Relaxed structures: Fm-3m TiN(100) on R-3m RbTbS2(10-14)

12 cells of TiN(100) on 3 of RbTbS2(10-14), with [011] along [20-2-1]; the film is strained by +1.8% and −0.4% in the plane and −0.1% along its normal. The learned potential PET-MAD placed the film on the substrate, for up to three pairs of terminations. DFT then relaxed up to 6 Å on each side of the interface, with the rest of the substrate held and the rest of the film rigid, and the same atoms of each slab alone.

The interface (72 N, 21 Rb, 42 S, 21 Tb and 72 Ti atoms), relaxed in r2SCAN+rVV10:
228
Lattice="0 8.9391 0 -12.1858 0 0 0 0 44.8" pbc="T T F"
Rb -12.18 6.745 6.644
Rb -8.118 6.745 6.644
Rb -4.057 6.745 6.644
S -10.153 0.492 6.684
S -6.091 0.492 6.684
S -2.029 0.492 6.684
Tb -8.125 2.213 7.116
Tb -4.063 2.213 7.116
Tb -0.001 2.213 7.116
S -10.154 4.123 7.107
S -6.092 4.123 7.107
S -2.03 4.123 7.107
S -8.124 2.313 9.754
S -4.062 2.313 9.754
S 0 2.313 9.754
Tb -10.156 4.22 9.864
Tb -6.094 4.22 9.864
Tb -2.032 4.22 9.864
Rb -10.153 8.614 9.858
Rb -6.091 8.614 9.858
Rb -2.029 8.614 9.858
S -8.124 6.056 10.079
S -4.062 6.056 10.079
S 0 6.056 10.079
S -10.155 4.152 12.644
S -6.093 4.152 12.644
S -2.031 4.152 12.644
Rb -8.124 1.556 12.866
Rb -4.062 1.556 12.866
Rb 0 1.556 12.866
Tb -8.124 6.026 12.866
Tb -4.062 6.026 12.866
Tb 0 6.026 12.866
S -10.155 7.899 13.089
S -6.093 7.899 13.089
S -2.031 7.899 13.089
S -8.124 5.998 15.638
S -4.062 5.998 15.638
S 0 5.998 15.638
Rb -10.155 3.402 15.861
Rb -6.093 3.402 15.861
Rb -2.031 3.402 15.861
Tb -10.155 7.872 15.861
Tb -6.093 7.872 15.861
Tb -2.031 7.872 15.861
S -8.124 0.806 16.083
S -4.062 0.806 16.083
S 0 0.806 16.083
S -10.155 7.844 18.633
S -6.093 7.844 18.633
S -2.031 7.844 18.633
Tb -8.124 0.778 18.855
Tb -4.062 0.778 18.855
Tb 0 0.778 18.855
Rb -8.124 5.248 18.855
Rb -4.062 5.248 18.855
Rb 0 5.248 18.855
S -10.155 2.652 19.078
S -6.093 2.652 19.078
S -2.031 2.652 19.078
S -8.117 0.73 21.613
S -4.067 0.73 21.614
S 0.001 0.743 21.636
Tb -6.092 2.621 21.847
Rb -10.129 7.066 21.82
Rb -6.093 7.053 21.79
Rb -2.054 7.065 21.822
Tb -10.119 2.606 21.858
Tb -2.064 2.607 21.86
S -8.105 4.461 22.036
S -4.08 4.461 22.038
S -12.184 4.476 22.057
S -10.113 2.618 24.668
S -6.093 2.555 24.687
S -2.067 2.62 24.668
Tb -12.179 4.487 24.722
Rb -8.108 8.937 24.72
Rb -4.074 8.938 24.721
Rb -12.183 0.02 24.764
Tb -8.047 4.48 24.857
Tb -4.139 4.48 24.856
S -6.093 6.349 24.902
S -10.069 6.274 24.965
S -2.11 6.27 24.971
N -7.696 4.439 27.319
N -4.511 4.439 27.321
N -7.655 1.435 27.533
N -4.554 1.435 27.535
Ti -6.104 2.869 27.501
Ti -6.103 6.019 27.471
N -10.705 1.432 27.621
N -1.506 1.432 27.624
Ti -9.239 2.904 27.623
Ti -2.971 2.905 27.629
N -10.741 4.433 27.558
N -1.473 4.432 27.567
Ti -9.262 5.989 27.583
Ti -2.949 5.989 27.589
N -7.663 7.46 27.554
N -4.545 7.46 27.555
N -10.717 7.474 27.661
N -1.495 7.475 27.665
Ti -6.105 8.914 27.738
Ti -0.014 2.922 27.762
Ti -0.015 5.975 27.76
Ti -9.163 8.916 27.784
Ti -3.048 8.916 27.787
Ti -0.013 8.916 27.842
Ti -7.621 4.454 29.546
Ti -4.591 4.454 29.549
N -9.144 2.967 29.644
N -6.105 2.97 29.585
N -3.066 2.967 29.648
N -9.148 5.924 29.648
N -6.105 5.922 29.592
Ti -7.626 1.509 29.677
Ti -4.585 1.508 29.679
N -0.012 2.964 29.711
Ti -10.65 4.448 29.695
Ti -1.56 4.448 29.699
N -3.063 5.925 29.651
N -0.012 5.927 29.715
Ti -7.627 7.37 29.677
Ti -4.585 7.37 29.679
N -9.136 8.914 29.72
N -6.105 8.913 29.678
N -3.074 8.914 29.722
Ti -10.662 1.48 29.757
Ti -1.548 1.48 29.759
Ti -10.657 7.407 29.759
Ti -1.553 7.407 29.761
N -0.012 8.914 29.769
Ti -6.105 2.962 31.728
Ti -6.105 5.925 31.736
N -10.67 1.468 31.837
N -7.622 1.47 31.8
N -4.588 1.47 31.801
N -1.539 1.467 31.838
Ti -9.138 2.961 31.752
Ti -3.071 2.96 31.754
Ti -0.012 2.957 31.786
N -10.669 4.444 31.811
N -7.621 4.445 31.76
N -4.588 4.445 31.761
N -1.541 4.444 31.812
Ti -9.139 5.927 31.758
Ti -3.071 5.927 31.76
Ti -0.012 5.932 31.785
N -10.67 7.424 31.839
N -7.622 7.42 31.8
N -4.587 7.42 31.801
N -1.539 7.424 31.84
Ti -9.141 8.916 31.78
Ti -6.105 8.916 31.76
Ti -3.069 8.916 31.782
Ti -0.011 8.918 31.809
Ti -10.675 1.466 33.912
Ti -7.628 1.466 33.912
Ti -4.582 1.466 33.912
Ti -1.536 1.466 33.912
N -9.149 2.955 33.884
N -6.103 2.955 33.884
N -3.056 2.955 33.884
N -0.01 2.955 33.884
Ti -10.675 4.446 33.912
Ti -7.628 4.446 33.912
Ti -4.582 4.446 33.912
Ti -1.536 4.446 33.912
N -9.149 5.935 33.884
N -6.103 5.935 33.884
N -3.056 5.935 33.884
N -0.01 5.935 33.884
Ti -10.675 7.426 33.912
Ti -7.628 7.426 33.912
Ti -4.582 7.426 33.912
Ti -1.536 7.426 33.912
N -9.149 8.915 33.884
N -6.103 8.915 33.884
N -3.056 8.915 33.884
N -0.01 8.915 33.884
N -10.672 1.465 36.008
N -7.625 1.465 36.008
N -4.579 1.465 36.008
N -1.533 1.465 36.008
Ti -9.151 2.955 35.988
Ti -6.104 2.955 35.988
Ti -3.058 2.955 35.988
Ti -0.011 2.955 35.988
N -10.672 4.445 36.008
N -7.625 4.445 36.008
N -4.579 4.445 36.008
N -1.533 4.445 36.008
Ti -9.151 5.934 35.988
Ti -6.104 5.934 35.988
Ti -3.058 5.934 35.988
Ti -0.011 5.934 35.988
N -10.672 7.425 36.008
N -7.625 7.425 36.008
N -4.579 7.425 36.008
N -1.533 7.425 36.008
Ti -9.151 8.914 35.988
Ti -6.104 8.914 35.988
Ti -3.058 8.914 35.988
Ti -0.011 8.914 35.988
Ti -10.672 1.464 37.982
Ti -7.625 1.464 37.982
Ti -4.579 1.464 37.982
Ti -1.532 1.464 37.982
Ti -10.672 4.444 37.982
Ti -7.625 4.444 37.982
Ti -4.579 4.444 37.982
Ti -1.532 4.444 37.982
Ti -10.672 7.424 37.982
Ti -7.625 7.424 37.982
Ti -4.579 7.424 37.982
Ti -1.532 7.424 37.982
N -9.147 2.956 38.157
N -6.1 2.956 38.157
N -3.054 2.956 38.157
N -0.007 2.956 38.157
N -9.147 5.936 38.157
N -6.1 5.936 38.157
N -3.054 5.936 38.157
N -0.007 5.936 38.157
N -9.147 8.916 38.157
N -6.1 8.916 38.157
N -3.054 8.916 38.157
N -0.007 8.916 38.157

The strained slab of Fm-3m TiN(100) alone (72 N and 72 Ti atoms), relaxed in r2SCAN+rVV10:
144
Lattice="0 8.9391 0 -12.1858 0 0 0 0 24" pbc="T T F"
N -10.674 1.468 6.693
N -7.627 1.468 6.693
N -4.581 1.468 6.693
N -1.534 1.468 6.693
N -10.674 4.447 6.693
N -7.627 4.447 6.693
N -4.581 4.447 6.693
N -1.534 4.447 6.693
N -10.674 7.427 6.693
N -7.627 7.427 6.693
N -4.581 7.427 6.693
N -1.534 7.427 6.693
Ti -9.151 2.957 6.859
Ti -6.104 2.958 6.859
Ti -3.058 2.958 6.859
Ti -0.011 2.958 6.859
Ti -9.151 5.937 6.859
Ti -6.104 5.937 6.859
Ti -3.058 5.937 6.859
Ti -0.011 5.937 6.859
Ti -9.151 8.917 6.859
Ti -6.104 8.917 6.859
Ti -3.058 8.917 6.859
Ti -0.011 8.917 6.859
N -9.15 2.958 8.829
N -6.104 2.958 8.829
N -3.057 2.958 8.829
N -0.011 2.958 8.829
N -9.15 5.937 8.829
N -6.104 5.938 8.829
N -3.058 5.937 8.829
N -0.011 5.938 8.829
N -9.15 8.917 8.829
N -6.104 8.917 8.829
N -3.058 8.917 8.829
N -0.011 8.917 8.829
Ti -10.674 1.468 8.864
Ti -7.627 1.468 8.865
Ti -4.581 1.468 8.865
Ti -1.534 1.468 8.865
Ti -10.674 4.448 8.865
Ti -7.627 4.448 8.864
Ti -4.581 4.448 8.865
Ti -1.534 4.448 8.865
Ti -10.674 7.427 8.865
Ti -7.627 7.427 8.865
Ti -4.581 7.428 8.865
Ti -1.534 7.427 8.864
Ti -9.15 2.958 10.918
Ti -6.104 2.958 10.918
Ti -3.057 2.957 10.918
Ti -0.011 2.958 10.918
Ti -9.15 5.938 10.918
Ti -6.104 5.938 10.918
Ti -3.057 5.938 10.918
Ti -0.011 5.938 10.918
Ti -9.15 8.917 10.918
Ti -6.104 8.917 10.918
Ti -3.057 8.918 10.918
Ti -0.011 8.917 10.918
N -10.673 1.468 10.972
N -7.627 1.468 10.972
N -4.58 1.468 10.972
N -1.534 1.468 10.972
N -10.673 4.448 10.972
N -7.627 4.448 10.972
N -4.58 4.447 10.972
N -1.534 4.448 10.972
N -10.673 7.427 10.972
N -7.627 7.427 10.972
N -4.58 7.428 10.972
N -1.534 7.428 10.972
N -9.149 2.958 13.042
N -6.103 2.958 13.042
N -3.056 2.958 13.042
N -0.01 2.958 13.042
N -9.149 5.937 13.042
N -6.103 5.937 13.042
N -3.056 5.937 13.042
N -0.01 5.937 13.042
N -9.149 8.917 13.042
N -6.103 8.917 13.042
N -3.056 8.917 13.042
N -0.01 8.917 13.042
Ti -10.675 1.469 13.07
Ti -7.628 1.469 13.07
Ti -4.582 1.469 13.07
Ti -1.535 1.469 13.07
Ti -10.675 4.449 13.07
Ti -7.628 4.449 13.07
Ti -4.582 4.449 13.07
Ti -1.535 4.449 13.07
Ti -10.675 7.428 13.07
Ti -7.628 7.428 13.07
Ti -4.582 7.428 13.07
Ti -1.535 7.428 13.07
Ti -9.15 2.957 15.146
Ti -6.104 2.957 15.146
Ti -3.058 2.957 15.146
Ti -0.011 2.957 15.146
Ti -9.15 5.937 15.146
Ti -6.104 5.937 15.146
Ti -3.058 5.937 15.146
Ti -0.011 5.937 15.146
Ti -9.15 8.916 15.146
Ti -6.104 8.916 15.146
Ti -3.058 8.916 15.146
Ti -0.011 8.916 15.146
N -10.672 1.468 15.166
N -7.625 1.468 15.166
N -4.579 1.468 15.166
N -1.532 1.468 15.166
N -10.672 4.447 15.166
N -7.625 4.447 15.166
N -4.579 4.447 15.166
N -1.532 4.447 15.166
N -10.672 7.427 15.166
N -7.625 7.427 15.166
N -4.579 7.427 15.166
N -1.532 7.427 15.166
Ti -10.672 1.467 17.14
Ti -7.625 1.467 17.14
Ti -4.579 1.467 17.14
Ti -1.532 1.467 17.14
Ti -10.672 4.447 17.14
Ti -7.625 4.447 17.14
Ti -4.579 4.447 17.14
Ti -1.532 4.447 17.14
Ti -10.672 7.426 17.14
Ti -7.625 7.426 17.14
Ti -4.579 7.426 17.14
Ti -1.532 7.426 17.14
N -9.147 2.958 17.315
N -6.1 2.958 17.315
N -3.054 2.958 17.315
N -0.007 2.958 17.315
N -9.147 5.938 17.315
N -6.1 5.938 17.315
N -3.054 5.938 17.315
N -0.007 5.938 17.315
N -9.147 8.918 17.315
N -6.1 8.918 17.315
N -3.054 8.918 17.315
N -0.007 8.918 17.315
